Relaxed crystal structures

HfVCr (Imma), relaxed in r2SCAN:
{"group": "Imma", "cell": {"a": 5.069, "b": 5.143, "c": 7.355}, "sites": [["Hf", "4e", 0, 0.25, 0.1259], ["V", "4b", 0, 0, 0.5], ["Cr", "4d", 0.25, 0.25, 0.75]]}

V3Cr (R-3m), relaxed in r2SCAN:
{"group": "R-3m", "cell": {"a": 4.081, "c": 10.854}, "sites": [["V", "3a", 0, 0, 0], ["V", "6c", 0, 0, 0.2508], ["Cr", "3b", 0, 0, 0.5]]}

V3Cr (Fm-3m), no spin, relaxed in r2SCAN:
{"group": "Fm-3m", "cell": {"a": 5.875}, "sites": [["V", "4a", 0, 0, 0], ["V", "8c", 0.25, 0.25, 0.25], ["Cr", "4b", 0.5, 0.5, 0.5]]}

V2CrFe (Fm-3m), relaxed in r2SCAN:
{"group": "Fm-3m", "cell": {"a": 5.881}, "sites": [["Cr", "4a", 0, 0, 0], ["Fe", "4b", 0.5, 0.5, 0.5], ["V", "8c", 0.25, 0.25, 0.25]]}

TaCrBe (Imma), relaxed in PBEsol:
{"group": "Imma", "cell": {"a": 4.607, "b": 4.769, "c": 6.746}, "sites": [["Ta", "4e", 0, 0.25, 0.1233], ["Be", "4b", 0, 0, 0.5], ["Cr", "4d", 0.25, 0.25, 0.75]]}

CrBe2 (P63/mmc), relaxed in PBEsol:
{"group": "P6_3/mmc", "cell": {"a": 4.185, "c": 6.863}, "sites": [["Cr", "4f", "1/3", "2/3", 0.0632], ["Be", "2a", 0, 0, 0], ["Be", "6h", 0.83, 0.66, 0.25]]}

Ta2VCr3 (P63/mmc), relaxed in r2SCAN:
{"group": "P6_3/mmc", "cell": {"a": 4.899, "c": 8.086}, "sites": [["Ta", "4f", "1/3", "2/3", 0.062], ["V", "2a", 0, 0, 0], ["Cr", "6h", 0.8293, 0.6586, 0.25]]}

TaVCr (Cmcm), relaxed in PBEsol:
{"group": "Cmcm", "cell": {"a": 4.905, "b": 8.548, "c": 8.041}, "sites": [["Ta", "8f", 0, 0.3338, 0.0615], ["V", "4a", 0, 0, 0], ["V", "4c", 0, 0.8289, 0.25], ["Cr", "8g", 0.2543, 0.0837, 0.25]]}

TiTaVCr3 (R3m), relaxed in r2SCAN:
{"group": "R3m", "cell": {"a": 4.866, "c": 12.079}, "sites": [["Ta", "3a", 0, 0, 0.375], ["Ti", "3a", 0, 0, 0.6234], ["V", "3a", 0, 0, -0.0012], ["Cr", "9b", 0.5, 0.5, 0.4992]]}

TaVCr (P4122), relaxed in PBEsol:
{"group": "P4_122", "cell": {"a": 4.916, "c": 6.96}, "sites": [["V", "4a", 0, 0.2551, 0], ["Cr", "4b", 0.5, 0.2542, 0], ["Ta", "4c", 0.2499, 0.2499, 0.375]]}

Ta3V2Cr4 (Imma), relaxed in PBEsol:
{"group": "Imma", "cell": {"a": 4.874, "b": 14.757, "c": 6.917}, "sites": [["Ta", "4e", 0, 0.25, 0.8757], ["Ta", "8h", 0, 0.0827, 0.1237], ["V", "8h", 0, 0.1654, 0.4997], ["Cr", "4b", 0, 0, 0.5], ["Cr", "4c", 0.25, 0.25, 0.25], ["Cr", "8g", 0.25, 0.9181, 0.25]]}

TiTa3V3Cr5 (Pm), relaxed in r2SCAN:
{"group": "Pm", "cell": {"a": 4.963, "b": 4.883, "c": 6.947, "beta": 90.32}, "sites": [["Ti", "1a", 0.25, 0, 0.124], ["Ta", "1a", 0.7485, 0, 0.8756], ["Ta", "1b", 0.75, 0.5, 0.6228], ["Ta", "1b", 0.2485, 0.5, 0.3752], ["Cr", "1a", -0.0007, 0, 0.4983], ["V", "1a", 0.4986, 0, 0.4979], ["V", "1b", -0.0002, 0.5, 0.0002], ["V", "1b", 0.4987, 0.5, 0.0005], ["Cr", "2c", 0.2468, 0.2478, 0.7476], ["Cr", "2c", 0.7521, 0.2478, 0.2509]]}
